Relaxed surfaces of EuSr8Ba15As16 (P1)

Miller indices refer to the conventional cell with roughly a = 11.6 Å, b = 11.9 Å, c = 11.9 Å, alpha = 87.2°, beta = 92.2°, gamma = 92.2°. A slab's termination, or an adsorbate's site, needn't be the most stable one. Unless it was free, the lattice is the bulk crystal's, which may come from another functional.

A (100) slab (16 As, 15 Ba, 1 Eu and 8 Sr atoms, net moment 7 μB), relaxed in r2SCAN with the first 17 atoms held:
40
Lattice="11.8609 0 0 0.5796 11.8838 0 0 0 25.0672" pbc="T T F"
As 8.199 1.905 10.948
As 8.232 8.077 10.971
As 1.989 2.181 11.053
As 2.563 7.86 11.106
Sr 11.015 3.291 11.31
Sr 3.514 4.959 11.331
Sr 5.43 9.22 11.345
Sr 9.665 10.889 11.339
Sr 7.52 3.007 13.73
Sr 9.387 7.401 13.745
Sr 3.264 1.459 13.77
Sr 1.911 9.197 13.802
As 4.741 4.233 14.072
As 10.329 4.491 14.084
As 10.841 10.187 14.087
As 4.95 10.496 14.101
Ba 5.216 7.288 15.092
Ba 9.401 1.654 7.995
Ba 1.832 3.329 8.021
Ba 8.052 9.29 8.001
Ba 3.683 7.624 8.065
As 4.754 4.641 8.504
As 10.794 4.576 8.491
As 5.127 10.507 8.526
As 11.011 10.554 8.528
Ba 5.147 1.543 9.831
Ba 7.713 5.073 9.798
Ba 11.379 7.485 9.861
Ba 2.072 11.037 9.865
Ba 1.549 4.878 15.239
Ba 10.849 1.302 15.255
Eu 7.831 10.745 15.293
As 7.765 1.652 16.525
As 2.19 7.824 16.532
As 8.101 7.829 16.543
As 1.953 1.713 16.558
Ba 4.875 2.977 17.05
Ba 9.009 4.748 16.974
Ba 11.095 9.024 17.065
Ba 3.74 10.651 17.092

A (100) slab (16 As, 15 Ba, 1 Eu and 8 Sr atoms, net moment 6.9 μB), relaxed in r2SCAN with the first 16 atoms held:
40
Lattice="11.8609 0 0 0.5796 11.8838 0 0 0 25.0846" pbc="T T F"
As 7.835 1.553 10.712
As 1.835 1.822 10.734
As 2.262 7.728 10.732
As 8.034 7.891 10.729
Ba 4.916 2.944 11.312
Ba 9.023 4.781 11.289
Ba 11.15 8.975 11.337
Ba 3.659 10.731 11.337
Ba 8.953 1.131 13.74
Ba 1.288 2.907 13.755
Ba 3.253 7.119 13.783
Ba 7.522 8.92 13.758
As 4.369 4.091 14.312
As 10.205 4.219 14.275
As 10.632 10.01 14.371
As 4.561 10.154 14.381
Sr 3.454 1.424 8.035
Sr 7.519 3.156 7.983
Sr 9.545 7.394 8.015
Sr 1.904 9.393 8.106
As 4.718 4.2 8.312
As 10.298 4.475 8.327
As 10.817 10.174 8.297
As 4.908 10.437 8.314
Ba 10.82 1.323 9.301
Ba 1.555 4.862 9.306
Ba 5.223 7.28 9.256
Eu 7.843 10.726 9.361
Ba 4.652 1.103 15.802
Ba 7.234 4.618 15.762
Ba 10.876 7.027 15.797
Ba 1.603 10.56 15.848
As 7.738 1.468 16.771
As 1.531 1.754 16.811
As 2.09 7.406 16.834
As 7.769 7.669 16.796
Sr 10.547 2.676 17.039
Sr 2.856 4.515 17.061
Sr 4.923 8.578 17.087
Sr 9.072 10.452 17.07

A (010) slab (16 As, 15 Ba, 1 Eu and 8 Sr atoms, net moment 6.9 μB), relaxed in r2SCAN with the first 16 atoms held:
40
Lattice="11.689 0 0 -0.4945 11.8506 0 0 0 25.2737" pbc="T T F"
As 1.478 10.123 10.826
As 7.047 10.076 10.763
As 1.736 4.058 10.971
As 7.295 4.191 11.072
Eu 8.285 7.127 11.349
Ba 3.27 1.151 11.441
Ba 10.401 3.028 11.427
Sr 4.326 8.786 11.356
Ba 3.001 4.783 13.848
Ba 0.776 8.993 13.804
Ba 7.945 10.691 13.814
Sr 6.898 3.067 13.904
As 9.472 7.749 14.107
As 3.858 7.879 14.238
As 9.734 1.755 14.376
As 4.211 1.679 14.518
Ba 1.362 2.765 8.016
Ba 8.467 4.42 7.987
Ba 2.972 10.44 7.979
Sr 6.896 8.541 8.122
As 4.39 1.634 8.374
As 10.075 1.676 8.499
As 4.125 7.425 8.478
As 9.654 7.296 8.635
Sr 7.163 1.122 9.646
Sr 4.581 4.577 9.63
Ba 10.159 10.518 9.633
Ba 1.026 6.986 9.673
Sr 6.612 7.292 15.515
Ba 10.165 4.867 15.561
Ba 1.04 1.336 15.673
Sr 4.05 10.719 15.726
As 1.509 4.522 16.743
As 7.04 4.455 16.731
As 1.057 10.182 16.819
As 6.887 10.196 16.886
Ba 8.248 1.405 17.238
Sr 4.294 3.277 17.164
Ba 9.829 8.959 17.21
Ba 2.676 7.437 17.305

A (001) slab (16 As, 15 Ba, 1 Eu and 8 Sr atoms, net moment 6.9 μB), relaxed in r2SCAN with the first 16 atoms held:
40
Lattice="11.689 0 0 0.491 11.8878 0 0 0 25.2687" pbc="T T F"
As 2.23 2.021 10.85
As 7.79 1.914 10.979
As 2.408 8.084 10.951
As 8.015 8.176 11.074
Sr 5.068 3.279 11.411
Ba 8.894 5.062 11.44
Ba 11.123 9.327 11.433
Ba 3.987 11.001 11.439
Ba 1.533 3.14 13.841
Ba 3.711 7.373 13.833
Eu 8.78 1.499 13.898
Sr 7.606 9.282 13.893
As 4.623 4.302 14.248
As 10.218 4.267 14.281
As 10.458 10.603 14.39
As 4.843 10.465 14.514
Ba 3.658 1.717 7.983
Ba 9.251 7.701 8.01
Ba 2.064 9.415 7.988
Sr 7.683 3.411 8.203
As 10.797 10.526 8.446
As 5.066 10.568 8.352
As 4.984 4.687 8.588
As 10.408 4.762 8.574
Sr 5.304 7.61 9.636
Sr 7.868 11.04 9.613
Ba 10.9 1.598 9.727
Ba 1.78 5.147 9.659
Ba 10.879 7.294 15.487
Sr 7.361 4.828 15.58
Sr 4.82 1.402 15.652
Ba 1.762 10.847 15.718
As 2.197 7.63 16.723
As 7.775 7.743 16.653
As 7.658 1.865 16.757
As 1.876 1.944 16.852
Sr 5.008 8.874 17.133
Ba 10.612 3.056 17.262
Ba 3.399 4.72 17.297
Ba 9.023 10.751 17.253

A (01-1) slab (32 As, 30 Ba, 2 Eu and 16 Sr atoms, net moment 13.9 μB), relaxed in r2SCAN with the first 36 atoms held:
80
Lattice="11.689 0 0 0.9856 17.1761 0 0 0 31.4196" pbc="T T F"
Ba 2.025 14.139 12.415
Sr 4.807 3.061 12.508
Ba 1.532 5.61 12.456
Sr 5.312 11.707 12.468
As 4.702 6.093 13.463
As 5.114 14.701 13.511
As 10.709 14.653 13.511
As 10.225 6.136 13.618
As 1.913 2.537 13.728
As 2.464 11.107 13.775
As 8.033 11.185 13.789
As 7.521 2.519 13.881
Sr 7.861 14.174 14.798
Ba 10.629 3.105 14.934
Sr 7.389 5.515 14.866
Ba 11.143 11.621 14.88
Ba 3.216 0.035 15.327
Ba 3.761 8.602 15.321
Ba 3.492 4.314 16.093
Ba 3.99 12.902 16.107
Ba 11.349 16.051 16.443
Sr 7.665 9.767 16.529
Ba 10.892 7.255 16.628
Sr 7.112 1.377 16.686
As 8.275 15.482 17.554
As 7.786 6.661 17.69
As 2.227 6.827 17.67
As 2.613 15.414 17.667
As 10.464 10.369 17.835
As 4.999 10.373 17.945
As 4.349 1.807 17.951
As 9.963 1.992 17.957
Sr 5.065 7.352 18.943
Sr 5.524 15.973 18.894
Ba 1.267 1.302 19.035
Ba 1.803 9.899 18.961
Sr 7.099 0.76 8.435
Ba 4.655 4.998 8.434
Ba 5.121 13.567 8.424
Sr 7.553 9.674 8.526
Ba 10.843 7.285 8.76
Ba 11.344 15.514 8.905
As 7.498 6.719 9.34
As 7.972 15.049 9.51
As 9.833 1.42 9.633
As 2.215 6.827 9.554
As 2.777 15.425 9.561
As 4.73 2.097 9.679
As 4.998 10.699 9.663
As 10.303 10.311 9.782
Ba 1.321 1.469 10.397
Ba 1.8 10.099 10.516
Sr 4.91 7.749 10.868
Sr 5.428 16.295 10.927
Ba 8.548 4.111 11.109
Eu 9.129 12.75 11.312
Ba 8.771 8.54 12.103
Ba 9.261 17.109 12.089
Ba 9.058 12.853 19.322
Eu 8.664 4.284 19.412
Ba 8.774 8.48 20.26
Ba 9.31 17.063 20.253
Sr 4.7 3.548 20.451
Sr 5.191 12.05 20.538
Ba 1.575 5.823 20.989
Ba 2.057 14.4 20.989
As 10.077 5.828 21.654
As 5.381 15.054 21.727
As 4.814 6.505 21.798
As 2.477 11.179 21.839
As 10.579 14.442 21.798
As 7.246 2.471 21.91
As 2.034 2.619 21.861
As 7.707 10.971 22.118
Ba 10.61 2.828 22.555
Ba 11.093 11.442 22.688
Ba 4.425 0.799 22.925
Sr 7.318 5.318 22.909
Sr 7.808 13.864 23.002
Ba 4.843 9.364 23.051
